Relaxed structures from a DFT study of an adlayer of atomic O on Al-terminated Al3Ti(110)

They can include metastable forms and reference structures, such as a clean host or a free molecule. Learned potentials proposed many of the starting structures, and made any amorphous part.

A slab (Al66OTi18), relaxed in rev-vdW-DF2 with the first 48 atoms held:
85
Lattice="10.842 0 0 -2.7105 12.9145 0 0 0 22.5" pbc="T T F"
Al 1.355 2.152 6
Al 4.066 2.152 6
Al 6.776 2.152 6
Al 9.487 2.152 6
Al -1.355 6.457 6
Al 1.355 6.457 6
Al 4.066 6.457 6
Al 6.776 6.457 6
Al -1.355 10.762 6
Al 1.355 10.762 6
Al 4.066 10.762 6
Al 6.776 10.762 6
Al 0 0 7.355
Ti 2.711 0 7.355
Al 5.421 0 7.355
Ti 8.132 0 7.355
Ti 0 4.305 7.355
Al 2.71 4.305 7.355
Ti 5.421 4.305 7.355
Al 8.132 4.305 7.355
Al 0 8.61 7.355
Ti 2.711 8.61 7.355
Al 5.421 8.61 7.355
Ti 8.131 8.61 7.355
Al 1.355 2.152 8.71
Al 4.066 2.152 8.71
Al 6.776 2.152 8.71
Al 9.487 2.152 8.71
Al -1.355 6.457 8.71
Al 1.355 6.457 8.71
Al 4.066 6.457 8.71
Al 6.776 6.457 8.71
Al -1.355 10.762 8.71
Al 1.355 10.762 8.71
Al 4.066 10.762 8.71
Al 6.776 10.762 8.71
Ti 0 0 10.066
Al 2.711 0 10.066
Ti 5.421 0 10.066
Al 8.132 0 10.066
Al 0 4.305 10.066
Ti 2.71 4.305 10.066
Al 5.421 4.305 10.066
Ti 8.132 4.305 10.066
Ti 0 8.61 10.066
Al 2.711 8.61 10.066
Ti 5.421 8.61 10.066
Al 8.131 8.61 10.066
Al 1.357 2.156 11.408
Al 4.063 2.155 11.412
Al 6.778 2.152 11.409
Al 9.486 2.153 11.407
Al -1.353 6.463 11.409
Al 1.354 6.459 11.411
Al 4.066 6.458 11.411
Al 6.774 6.463 11.41
Al -1.354 10.764 11.412
Al 1.348 10.759 11.405
Al 4.073 10.759 11.405
Al 6.775 10.763 11.412
Ti 2.711 0.001 12.784
Ti 8.131 0.004 12.783
Ti 0 4.313 12.784
Ti 5.421 4.301 12.793
Ti 8.133 8.597 12.758
Al 5.42 0.05 12.907
Al -0.021 8.606 12.92
Al 5.442 8.605 12.923
Ti 2.711 8.69 12.902
Al 0.001 0.011 12.969
Al 2.708 4.315 12.967
Al 8.134 4.306 12.964
Al 1.353 2.162 14.063
Al 4.055 2.17 14.073
Al 6.785 2.167 14.07
Al 9.491 2.159 14.062
Al 6.778 6.45 14.067
Al 9.484 6.45 14.066
Al 1.354 6.456 14.07
Al 4.07 6.457 14.07
Al -1.403 10.731 14.067
Al 6.825 10.729 14.068
Al 1.207 10.856 14.091
Al 4.216 10.856 14.091
O 2.712 10.024 14.586

A slab (Al66OTi18), relaxed in rev-vdW-DF2 with the first 48 atoms held:
85
Lattice="10.842 0 0 -2.7105 12.9145 0 0 0 22.5" pbc="T T F"
Al 1.355 2.152 6
Al 4.066 2.152 6
Al 6.776 2.152 6
Al 9.487 2.152 6
Al -1.355 6.457 6
Al 1.355 6.457 6
Al 4.066 6.457 6
Al 6.776 6.457 6
Al -1.355 10.762 6
Al 1.355 10.762 6
Al 4.066 10.762 6
Al 6.776 10.762 6
Al 0 0 7.355
Ti 2.711 0 7.355
Al 5.421 0 7.355
Ti 8.132 0 7.355
Ti 0 4.305 7.355
Al 2.71 4.305 7.355
Ti 5.421 4.305 7.355
Al 8.132 4.305 7.355
Al 0 8.61 7.355
Ti 2.711 8.61 7.355
Al 5.421 8.61 7.355
Ti 8.131 8.61 7.355
Al 1.355 2.152 8.71
Al 4.066 2.152 8.71
Al 6.776 2.152 8.71
Al 9.487 2.152 8.71
Al -1.355 6.457 8.71
Al 1.355 6.457 8.71
Al 4.066 6.457 8.71
Al 6.776 6.457 8.71
Al -1.355 10.762 8.71
Al 1.355 10.762 8.71
Al 4.066 10.762 8.71
Al 6.776 10.762 8.71
Ti 0 0 10.066
Al 2.711 0 10.066
Ti 5.421 0 10.066
Al 8.132 0 10.066
Al 0 4.305 10.066
Ti 2.71 4.305 10.066
Al 5.421 4.305 10.066
Ti 8.132 4.305 10.066
Ti 0 8.61 10.066
Al 2.711 8.61 10.066
Ti 5.421 8.61 10.066
Al 8.131 8.61 10.066
Al 1.356 2.146 11.401
Al 4.067 2.148 11.403
Al 6.776 2.152 11.399
Al 9.489 2.155 11.398
Al 6.786 6.445 11.44
Al 9.479 6.442 11.439
Al 1.355 6.459 11.406
Al 4.07 6.46 11.405
Al -1.354 10.773 11.404
Al 1.364 10.772 11.412
Al 4.064 10.773 11.407
Al 6.776 10.771 11.4
Ti 0.033 4.282 12.742
Ti 5.397 4.285 12.742
Ti 8.136 8.686 12.72
Ti 2.719 0.006 12.777
Ti 8.134 0.019 12.772
Ti 2.715 8.613 12.786
Al 0.005 0.015 12.947
Al 5.426 0.004 12.956
Al 2.716 4.29 12.955
Al 0.006 8.677 12.959
Al 5.425 8.675 12.957
Al 8.135 4.373 13.31
Al 6.773 2.162 14.047
Al 9.496 2.165 14.05
Al 4.07 2.146 14.053
Al 1.369 2.151 14.054
Al 1.379 6.441 14.056
Al 4.051 6.442 14.054
Al -1.259 6.546 14.092
Al 6.692 6.547 14.096
Al -1.348 10.79 14.064
Al 1.368 10.785 14.072
Al 4.064 10.789 14.068
Al 6.78 10.797 14.058
O 8.139 5.689 14.765

A slab (Al66O3Ti18), relaxed in rev-vdW-DF2 with the first 48 atoms held:
87
Lattice="10.842 0 0 -2.7105 12.9145 0 0 0 22.5" pbc="T T F"
Al 1.355 2.152 6
Al 4.066 2.152 6
Al 6.776 2.152 6
Al 9.487 2.152 6
Al -1.355 6.457 6
Al 1.355 6.457 6
Al 4.066 6.457 6
Al 6.776 6.457 6
Al -1.355 10.762 6
Al 1.355 10.762 6
Al 4.066 10.762 6
Al 6.776 10.762 6
Al 0 0 7.355
Ti 2.711 0 7.355
Al 5.421 0 7.355
Ti 8.132 0 7.355
Ti 0 4.305 7.355
Al 2.71 4.305 7.355
Ti 5.421 4.305 7.355
Al 8.132 4.305 7.355
Al 0 8.61 7.355
Ti 2.711 8.61 7.355
Al 5.421 8.61 7.355
Ti 8.131 8.61 7.355
Al 1.355 2.152 8.71
Al 4.066 2.152 8.71
Al 6.776 2.152 8.71
Al 9.487 2.152 8.71
Al -1.355 6.457 8.71
Al 1.355 6.457 8.71
Al 4.066 6.457 8.71
Al 6.776 6.457 8.71
Al -1.355 10.762 8.71
Al 1.355 10.762 8.71
Al 4.066 10.762 8.71
Al 6.776 10.762 8.71
Ti 0 0 10.066
Al 2.711 0 10.066
Ti 5.421 0 10.066
Al 8.132 0 10.066
Al 0 4.305 10.066
Ti 2.71 4.305 10.066
Al 5.421 4.305 10.066
Ti 8.132 4.305 10.066
Ti 0 8.61 10.066
Al 2.711 8.61 10.066
Ti 5.421 8.61 10.066
Al 8.131 8.61 10.066
Al 1.358 2.154 11.414
Al 4.053 2.165 11.405
Al 6.787 2.165 11.404
Al 9.484 2.155 11.413
Al 1.364 6.45 11.408
Al 4.064 6.46 11.421
Al 6.776 6.458 11.416
Al 9.478 6.451 11.404
Al -1.355 10.764 11.413
Al 1.351 10.758 11.41
Al 4.071 10.757 11.408
Al 6.775 10.764 11.413
Ti 8.129 0.009 12.788
Ti 8.135 8.594 12.762
Ti 0.001 12.912 12.795
Ti 5.418 4.209 12.894
Al 2.706 4.32 12.881
Al 8.128 4.311 12.873
Ti -0.002 4.414 12.895
Al 5.444 8.61 12.933
Al -0.019 8.656 12.894
Ti 2.709 8.687 12.896
Al 2.712 12.905 12.858
Al 10.839 0.008 12.972
Al 3.903 2.052 14.096
Al 6.929 2.055 14.095
Al 1.306 2.19 14.077
Al 9.536 2.186 14.075
Al 4.105 6.438 14.092
Al 6.725 6.423 14.081
Al 1.498 6.564 14.101
Al 9.329 6.568 14.098
Al -1.415 10.75 14.076
Al 6.824 10.73 14.072
Al 1.206 10.849 14.103
Al 4.228 10.835 14.093
O 5.415 2.892 14.567
O -0.012 5.707 14.566
O 2.715 10.056 14.621

A slab (Al66O3Ti18), relaxed in rev-vdW-DF2 with the first 48 atoms held:
87
Lattice="10.842 0 0 -2.7105 12.9145 0 0 0 22.5" pbc="T T F"
Al 1.355 2.152 6
Al 4.066 2.152 6
Al 6.776 2.152 6
Al 9.487 2.152 6
Al -1.355 6.457 6
Al 1.355 6.457 6
Al 4.066 6.457 6
Al 6.776 6.457 6
Al -1.355 10.762 6
Al 1.355 10.762 6
Al 4.066 10.762 6
Al 6.776 10.762 6
Al 0 0 7.355
Ti 2.711 0 7.355
Al 5.421 0 7.355
Ti 8.132 0 7.355
Ti 0 4.305 7.355
Al 2.71 4.305 7.355
Ti 5.421 4.305 7.355
Al 8.132 4.305 7.355
Al 0 8.61 7.355
Ti 2.711 8.61 7.355
Al 5.421 8.61 7.355
Ti 8.131 8.61 7.355
Al 1.355 2.152 8.71
Al 4.066 2.152 8.71
Al 6.776 2.152 8.71
Al 9.487 2.152 8.71
Al -1.355 6.457 8.71
Al 1.355 6.457 8.71
Al 4.066 6.457 8.71
Al 6.776 6.457 8.71
Al -1.355 10.762 8.71
Al 1.355 10.762 8.71
Al 4.066 10.762 8.71
Al 6.776 10.762 8.71
Ti 0 0 10.066
Al 2.711 0 10.066
Ti 5.421 0 10.066
Al 8.132 0 10.066
Al 0 4.305 10.066
Ti 2.71 4.305 10.066
Al 5.421 4.305 10.066
Ti 8.132 4.305 10.066
Ti 0 8.61 10.066
Al 2.711 8.61 10.066
Ti 5.421 8.61 10.066
Al 8.131 8.61 10.066
Al 1.363 2.161 11.414
Al 4.062 2.156 11.414
Al 6.781 2.158 11.416
Al 9.475 2.164 11.416
Al 1.363 6.451 11.415
Al 4.066 6.459 11.416
Al 6.783 6.462 11.425
Al 9.48 6.452 11.418
Al -1.351 10.757 11.411
Al 1.355 10.76 11.411
Al 4.068 10.764 11.41
Al 6.773 10.761 11.409
Ti 5.424 4.311 12.741
Ti 8.134 0.004 12.789
Al 10.84 0.001 12.849
Ti 2.712 8.596 12.766
Ti 0.002 12.911 12.798
Al 2.753 4.311 12.899
Al 8.096 4.316 12.897
Al 0.019 8.645 12.877
Al 5.401 8.613 12.935
Ti 8.131 8.687 12.896
Al 5.426 0.007 12.974
Ti 0.001 4.313 13.039
Al 1.519 2.08 14.099
Al 9.329 2.07 14.102
Al 4.122 2.182 14.073
Al 6.728 2.184 14.078
Al 4.123 6.427 14.082
Al 6.734 6.443 14.091
Al 1.521 6.545 14.101
Al 9.338 6.537 14.107
Al 1.415 10.74 14.075
Al 4.021 10.731 14.067
Al 6.623 10.838 14.094
Al -1.209 10.858 14.105
O 0.001 2.829 14.644
O 0.014 5.762 14.636
O 8.134 10.049 14.622

A slab (Al66O3Ti18), relaxed in rev-vdW-DF2 with the first 48 atoms held:
87
Lattice="10.842 0 0 -2.7105 12.9145 0 0 0 22.5" pbc="T T F"
Al 1.355 2.152 6
Al 4.066 2.152 6
Al 6.776 2.152 6
Al 9.487 2.152 6
Al -1.355 6.457 6
Al 1.355 6.457 6
Al 4.066 6.457 6
Al 6.776 6.457 6
Al -1.355 10.762 6
Al 1.355 10.762 6
Al 4.066 10.762 6
Al 6.776 10.762 6
Al 0 0 7.355
Ti 2.711 0 7.355
Al 5.421 0 7.355
Ti 8.132 0 7.355
Ti 0 4.305 7.355
Al 2.71 4.305 7.355
Ti 5.421 4.305 7.355
Al 8.132 4.305 7.355
Al 0 8.61 7.355
Ti 2.711 8.61 7.355
Al 5.421 8.61 7.355
Ti 8.131 8.61 7.355
Al 1.355 2.152 8.71
Al 4.066 2.152 8.71
Al 6.776 2.152 8.71
Al 9.487 2.152 8.71
Al -1.355 6.457 8.71
Al 1.355 6.457 8.71
Al 4.066 6.457 8.71
Al 6.776 6.457 8.71
Al -1.355 10.762 8.71
Al 1.355 10.762 8.71
Al 4.066 10.762 8.71
Al 6.776 10.762 8.71
Ti 0 0 10.066
Al 2.711 0 10.066
Ti 5.421 0 10.066
Al 8.132 0 10.066
Al 0 4.305 10.066
Ti 2.71 4.305 10.066
Al 5.421 4.305 10.066
Ti 8.132 4.305 10.066
Ti 0 8.61 10.066
Al 2.711 8.61 10.066
Ti 5.421 8.61 10.066
Al 8.131 8.61 10.066
Al 1.368 2.166 11.403
Al 4.062 2.155 11.418
Al 6.777 2.152 11.416
Al 9.476 2.166 11.403
Al 4.057 6.447 11.409
Al 6.785 6.45 11.408
Al -1.354 6.462 11.414
Al 1.357 6.46 11.42
Al -1.351 10.763 11.415
Al 1.351 10.76 11.407
Al 4.069 10.761 11.408
Al 6.774 10.764 11.414
Ti 2.711 0.007 12.783
Ti 8.132 0 12.791
Ti 8.128 8.601 12.769
Al 5.42 0.042 12.912
Ti 0.004 4.213 12.894
Al 2.713 4.318 12.87
Al 8.138 4.311 12.877
Ti 5.422 4.404 12.895
Al -0.02 8.613 12.928
Ti 2.712 8.684 12.899
Al 5.436 8.655 12.892
Al 8.135 12.873 12.914
Al 1.504 2.045 14.094
Al 9.346 2.05 14.092
Al 4.109 2.196 14.088
Al 6.739 2.199 14.087
Al -1.306 6.424 14.081
Al 1.316 6.44 14.09
Al 3.929 6.559 14.102
Al 6.932 6.564 14.098
Al -1.392 10.716 14.08
Al 6.824 10.73 14.086
Al 1.209 10.848 14.09
Al 4.2 10.864 14.102
O 0.006 2.916 14.564
O 5.436 5.702 14.575
O 2.707 10.029 14.611

A slab (Al66O3Ti18), relaxed in rev-vdW-DF2 with the first 48 atoms held:
87
Lattice="10.842 0 0 -2.7105 12.9145 0 0 0 22.5" pbc="T T F"
Al 1.355 2.152 6
Al 4.066 2.152 6
Al 6.776 2.152 6
Al 9.487 2.152 6
Al -1.355 6.457 6
Al 1.355 6.457 6
Al 4.066 6.457 6
Al 6.776 6.457 6
Al -1.355 10.762 6
Al 1.355 10.762 6
Al 4.066 10.762 6
Al 6.776 10.762 6
Al 0 0 7.355
Ti 2.711 0 7.355
Al 5.421 0 7.355
Ti 8.132 0 7.355
Ti 0 4.305 7.355
Al 2.71 4.305 7.355
Ti 5.421 4.305 7.355
Al 8.132 4.305 7.355
Al 0 8.61 7.355
Ti 2.711 8.61 7.355
Al 5.421 8.61 7.355
Ti 8.131 8.61 7.355
Al 1.355 2.152 8.71
Al 4.066 2.152 8.71
Al 6.776 2.152 8.71
Al 9.487 2.152 8.71
Al -1.355 6.457 8.71
Al 1.355 6.457 8.71
Al 4.066 6.457 8.71
Al 6.776 6.457 8.71
Al -1.355 10.762 8.71
Al 1.355 10.762 8.71
Al 4.066 10.762 8.71
Al 6.776 10.762 8.71
Ti 0 0 10.066
Al 2.711 0 10.066
Ti 5.421 0 10.066
Al 8.132 0 10.066
Al 0 4.305 10.066
Ti 2.71 4.305 10.066
Al 5.421 4.305 10.066
Ti 8.132 4.305 10.066
Ti 0 8.61 10.066
Al 2.711 8.61 10.066
Ti 5.421 8.61 10.066
Al 8.131 8.61 10.066
Al 1.353 2.154 11.41
Al 4.067 2.153 11.412
Al 6.776 2.16 11.42
Al 9.484 2.159 11.416
Al -1.355 6.464 11.419
Al 1.353 6.464 11.416
Al 4.064 6.46 11.409
Al 6.778 6.457 11.412
Al -1.353 10.762 11.412
Al 1.355 10.769 11.42
Al 4.063 10.769 11.416
Al 6.774 10.764 11.409
Ti 0.001 4.294 12.77
Ti 2.712 8.598 12.77
Ti 5.422 12.903 12.77
Al 5.439 0.02 12.936
Al 10.823 0.043 12.884
Ti 2.709 0.092 12.897
Al 2.691 4.348 12.883
Al 8.149 4.326 12.936
Ti 5.419 4.398 12.898
Al 0.018 8.63 12.936
Al 5.402 8.652 12.884
Ti 8.13 8.702 12.898
Al 6.817 2.136 14.084
Al 9.427 2.132 14.083
Al 4.213 2.232 14.097
Al 1.205 2.255 14.103
Al -1.314 6.441 14.083
Al 1.296 6.436 14.083
Al 6.924 6.54 14.1
Al 3.914 6.559 14.102
Al 1.396 10.745 14.083
Al 4.007 10.742 14.082
Al -1.208 10.845 14.1
Al 6.626 10.865 14.102
O 2.7 1.429 14.611
O 5.41 5.731 14.606
O 8.121 10.037 14.607

A slab (Al66O6Ti18), relaxed in rev-vdW-DF2 with the first 48 atoms held:
90
Lattice="10.842 0 0 -2.7105 12.9145 0 0 0 22.5" pbc="T T F"
Al 1.355 2.152 6
Al 4.066 2.152 6
Al 6.776 2.152 6
Al 9.487 2.152 6
Al -1.355 6.457 6
Al 1.355 6.457 6
Al 4.066 6.457 6
Al 6.776 6.457 6
Al -1.355 10.762 6
Al 1.355 10.762 6
Al 4.066 10.762 6
Al 6.776 10.762 6
Al 0 0 7.355
Ti 2.711 0 7.355
Al 5.421 0 7.355
Ti 8.132 0 7.355
Ti 0 4.305 7.355
Al 2.71 4.305 7.355
Ti 5.421 4.305 7.355
Al 8.132 4.305 7.355
Al 0 8.61 7.355
Ti 2.711 8.61 7.355
Al 5.421 8.61 7.355
Ti 8.131 8.61 7.355
Al 1.355 2.152 8.71
Al 4.066 2.152 8.71
Al 6.776 2.152 8.71
Al 9.487 2.152 8.71
Al -1.355 6.457 8.71
Al 1.355 6.457 8.71
Al 4.066 6.457 8.71
Al 6.776 6.457 8.71
Al -1.355 10.762 8.71
Al 1.355 10.762 8.71
Al 4.066 10.762 8.71
Al 6.776 10.762 8.71
Ti 0 0 10.066
Al 2.711 0 10.066
Ti 5.421 0 10.066
Al 8.132 0 10.066
Al 0 4.305 10.066
Ti 2.71 4.305 10.066
Al 5.421 4.305 10.066
Ti 8.132 4.305 10.066
Ti 0 8.61 10.066
Al 2.711 8.61 10.066
Ti 5.421 8.61 10.066
Al 8.131 8.61 10.066
Al 6.783 2.144 11.43
Al 1.35 2.161 11.43
Al 4.066 2.152 11.414
Al 9.487 2.152 11.447
Al 1.351 6.448 11.426
Al -1.354 6.462 11.445
Al 4.069 6.459 11.412
Al 6.785 6.464 11.424
Al -1.364 10.755 11.424
Al 1.353 10.76 11.412
Al 4.071 10.771 11.426
Al 6.776 10.757 11.445
Ti 5.44 4.312 12.755
Al 8.14 4.307 12.807
Ti 2.711 8.61 12.755
Ti -0.017 12.907 12.755
Al 8.124 12.912 12.808
Al 5.363 0.003 12.912
Al 2.77 4.302 12.912
Al 0.029 8.62 12.853
Al 5.394 8.599 12.853
Ti 8.102 -0.001 12.977
Ti 0.031 4.305 12.977
Ti 8.132 8.61 12.958
Al 1.525 2.06 14.114
Al 4.067 2.152 14.072
Al 6.608 2.244 14.114
Al 9.488 2.153 14.095
Al 6.632 6.352 14.115
Al -1.333 6.481 14.092
Al 1.529 6.536 14.105
Al 4.074 6.452 14.076
Al 3.894 10.683 14.105
Al 6.756 10.739 14.092
Al 1.349 10.767 14.076
Al -1.209 10.867 14.116
O 8.041 1.465 14.778
O 0.093 2.84 14.777
O 0.097 5.733 14.757
O 8.052 7.153 14.775
O 8.213 10.066 14.774
O 5.326 11.486 14.758

A slab (Al66O6Ti18), relaxed in rev-vdW-DF2 with the first 48 atoms held:
90
Lattice="10.842 0 0 -2.7105 12.9145 0 0 0 22.5" pbc="T T F"
Al 1.355 2.152 6
Al 4.066 2.152 6
Al 6.776 2.152 6
Al 9.487 2.152 6
Al -1.355 6.457 6
Al 1.355 6.457 6
Al 4.066 6.457 6
Al 6.776 6.457 6
Al -1.355 10.762 6
Al 1.355 10.762 6
Al 4.066 10.762 6
Al 6.776 10.762 6
Al 0 0 7.355
Ti 2.711 0 7.355
Al 5.421 0 7.355
Ti 8.132 0 7.355
Ti 0 4.305 7.355
Al 2.71 4.305 7.355
Ti 5.421 4.305 7.355
Al 8.132 4.305 7.355
Al 0 8.61 7.355
Ti 2.711 8.61 7.355
Al 5.421 8.61 7.355
Ti 8.131 8.61 7.355
Al 1.355 2.152 8.71
Al 4.066 2.152 8.71
Al 6.776 2.152 8.71
Al 9.487 2.152 8.71
Al -1.355 6.457 8.71
Al 1.355 6.457 8.71
Al 4.066 6.457 8.71
Al 6.776 6.457 8.71
Al -1.355 10.762 8.71
Al 1.355 10.762 8.71
Al 4.066 10.762 8.71
Al 6.776 10.762 8.71
Ti 0 0 10.066
Al 2.711 0 10.066
Ti 5.421 0 10.066
Al 8.132 0 10.066
Al 0 4.305 10.066
Ti 2.71 4.305 10.066
Al 5.421 4.305 10.066
Ti 8.132 4.305 10.066
Ti 0 8.61 10.066
Al 2.711 8.61 10.066
Ti 5.421 8.61 10.066
Al 8.131 8.61 10.066
Al 1.358 2.147 11.423
Al 6.773 2.158 11.424
Al 9.486 2.151 11.411
Al 1.355 6.457 11.411
Al 4.068 6.452 11.423
Al 9.483 6.463 11.423
Al 1.352 10.768 11.424
Al 4.065 10.761 11.411
Al 6.778 10.757 11.423
Al 4.065 2.153 11.453
Al 6.776 6.457 11.452
Al -1.355 10.763 11.452
Ti 8.13 -0.001 12.759
Ti -0.002 4.304 12.76
Al 2.687 4.308 12.85
Ti 2.709 8.609 12.76
Al 10.819 0.004 12.85
Al 8.152 4.301 12.851
Al 0.021 8.607 12.851
Al 5.398 8.613 12.85
Al 2.731 12.91 12.851
Ti 5.42 4.304 12.975
Ti 8.131 8.608 12.976
Ti -0.001 12.913 12.974
Al 6.928 2.055 14.11
Al 1.202 2.247 14.109
Al 4.065 2.15 14.102
Al 9.486 2.153 14.081
Al -1.203 6.363 14.106
Al 1.355 6.457 14.081
Al 6.775 6.455 14.101
Al 3.913 6.553 14.109
Al 1.507 10.665 14.108
Al -1.356 10.761 14.102
Al 4.065 10.761 14.081
Al 6.622 10.858 14.109
O 2.62 1.441 14.775
O 5.51 2.868 14.77
O 5.33 5.743 14.773
O 8.22 7.175 14.767
O 8.04 10.05 14.773
O 0.089 11.479 14.77

A slab (Al66O6Ti18), relaxed in rev-vdW-DF2 with the first 48 atoms held:
90
Lattice="10.842 0 0 -2.7105 12.9145 0 0 0 22.5" pbc="T T F"
Al 1.355 2.152 6
Al 4.066 2.152 6
Al 6.776 2.152 6
Al 9.487 2.152 6
Al -1.355 6.457 6
Al 1.355 6.457 6
Al 4.066 6.457 6
Al 6.776 6.457 6
Al -1.355 10.762 6
Al 1.355 10.762 6
Al 4.066 10.762 6
Al 6.776 10.762 6
Al 0 0 7.355
Ti 2.711 0 7.355
Al 5.421 0 7.355
Ti 8.132 0 7.355
Ti 0 4.305 7.355
Al 2.71 4.305 7.355
Ti 5.421 4.305 7.355
Al 8.132 4.305 7.355
Al 0 8.61 7.355
Ti 2.711 8.61 7.355
Al 5.421 8.61 7.355
Ti 8.131 8.61 7.355
Al 1.355 2.152 8.71
Al 4.066 2.152 8.71
Al 6.776 2.152 8.71
Al 9.487 2.152 8.71
Al -1.355 6.457 8.71
Al 1.355 6.457 8.71
Al 4.066 6.457 8.71
Al 6.776 6.457 8.71
Al -1.355 10.762 8.71
Al 1.355 10.762 8.71
Al 4.066 10.762 8.71
Al 6.776 10.762 8.71
Ti 0 0 10.066
Al 2.711 0 10.066
Ti 5.421 0 10.066
Al 8.132 0 10.066
Al 0 4.305 10.066
Ti 2.71 4.305 10.066
Al 5.421 4.305 10.066
Ti 8.132 4.305 10.066
Ti 0 8.61 10.066
Al 2.711 8.61 10.066
Ti 5.421 8.61 10.066
Al 8.131 8.61 10.066
Al 1.357 2.155 11.41
Al 4.061 2.167 11.413
Al 6.783 2.165 11.414
Al 9.485 2.154 11.412
Al -1.355 6.457 11.426
Al 1.362 6.457 11.441
Al 6.769 6.459 11.441
Al 1.349 10.749 11.415
Al 4.071 10.747 11.413
Al -1.352 10.76 11.412
Al 6.775 10.76 11.41
Al 4.066 6.458 11.455
Ti 2.709 0.004 12.79
Al 5.421 0.001 12.83
Ti 0.002 4.332 12.845
Al 2.697 4.276 12.811
Al 8.148 4.281 12.83
Al -0.016 8.633 12.826
Al 5.434 8.64 12.807
Ti 8.13 8.581 12.849
Ti 5.423 12.911 12.79
Al 0 0.002 12.968
Ti 5.421 4.22 12.963
Ti 2.71 8.693 12.969
Al 3.911 2.036 14.105
Al 6.934 2.032 14.104
Al 1.303 2.152 14.075
Al 9.539 2.153 14.077
Al 6.791 6.409 14.099
Al 1.34 6.502 14.099
Al 4.065 6.452 14.122
Al 9.486 6.454 14.076
Al -1.407 10.764 14.077
Al 6.829 10.765 14.075
Al 1.198 10.885 14.105
Al 4.221 10.881 14.106
O 5.423 2.819 14.619
O 2.709 10.099 14.62
O 8.131 7.336 14.748
O 0 5.587 14.76
O 5.424 5.691 14.888
O 2.709 7.238 14.873

A slab (Al66O6Ti18), relaxed in rev-vdW-DF2 with the first 48 atoms held:
90
Lattice="10.842 0 0 -2.7105 12.9145 0 0 0 22.5" pbc="T T F"
Al 1.355 2.152 6
Al 4.066 2.152 6
Al 6.776 2.152 6
Al 9.487 2.152 6
Al -1.355 6.457 6
Al 1.355 6.457 6
Al 4.066 6.457 6
Al 6.776 6.457 6
Al -1.355 10.762 6
Al 1.355 10.762 6
Al 4.066 10.762 6
Al 6.776 10.762 6
Al 0 0 7.355
Ti 2.711 0 7.355
Al 5.421 0 7.355
Ti 8.132 0 7.355
Ti 0 4.305 7.355
Al 2.71 4.305 7.355
Ti 5.421 4.305 7.355
Al 8.132 4.305 7.355
Al 0 8.61 7.355
Ti 2.711 8.61 7.355
Al 5.421 8.61 7.355
Ti 8.131 8.61 7.355
Al 1.355 2.152 8.71
Al 4.066 2.152 8.71
Al 6.776 2.152 8.71
Al 9.487 2.152 8.71
Al -1.355 6.457 8.71
Al 1.355 6.457 8.71
Al 4.066 6.457 8.71
Al 6.776 6.457 8.71
Al -1.355 10.762 8.71
Al 1.355 10.762 8.71
Al 4.066 10.762 8.71
Al 6.776 10.762 8.71
Ti 0 0 10.066
Al 2.711 0 10.066
Ti 5.421 0 10.066
Al 8.132 0 10.066
Al 0 4.305 10.066
Ti 2.71 4.305 10.066
Al 5.421 4.305 10.066
Ti 8.132 4.305 10.066
Ti 0 8.61 10.066
Al 2.711 8.61 10.066
Ti 5.421 8.61 10.066
Al 8.131 8.61 10.066
Al 6.778 2.167 11.409
Al 9.485 2.171 11.411
Al 1.358 6.449 11.413
Al 6.783 6.446 11.417
Al 9.481 6.447 11.415
Al 4.061 6.451 11.413
Al -1.357 10.766 11.399
Al 1.357 10.765 11.4
Al 4.061 10.764 11.414
Al 6.779 10.765 11.414
Al 1.361 2.163 11.479
Al 4.056 2.162 11.479
Ti 8.13 0.025 12.771
Al 2.71 4.348 12.77
Al 8.128 4.325 12.803
Al -0.002 8.641 12.827
Ti 2.708 8.601 12.803
Ti 8.131 8.614 12.797
Al 5.42 8.679 12.894
Ti -0.001 12.792 12.872
Al 2.727 12.882 12.874
Al 8.113 12.884 12.874
Ti -0.011 4.323 13.007
Ti 5.427 4.323 13.024
Al 6.879 2.074 14.071
Al 9.382 2.08 14.068
Al 1.449 6.545 14.088
Al 3.986 6.571 14.087
Al 6.855 6.579 14.086
Al 9.387 6.556 14.083
Al -1.518 10.685 14.093
Al 1.515 10.682 14.094
Al 4.117 10.806 14.093
Al 6.721 10.809 14.091
Al 1.354 2.044 14.218
Al 4.063 2.029 14.222
O -0.001 11.481 14.587
O -0.064 2.978 14.681
O 5.479 2.964 14.684
O 5.422 5.728 14.684
O -0.005 5.759 14.698
O 2.706 1.818 15.259
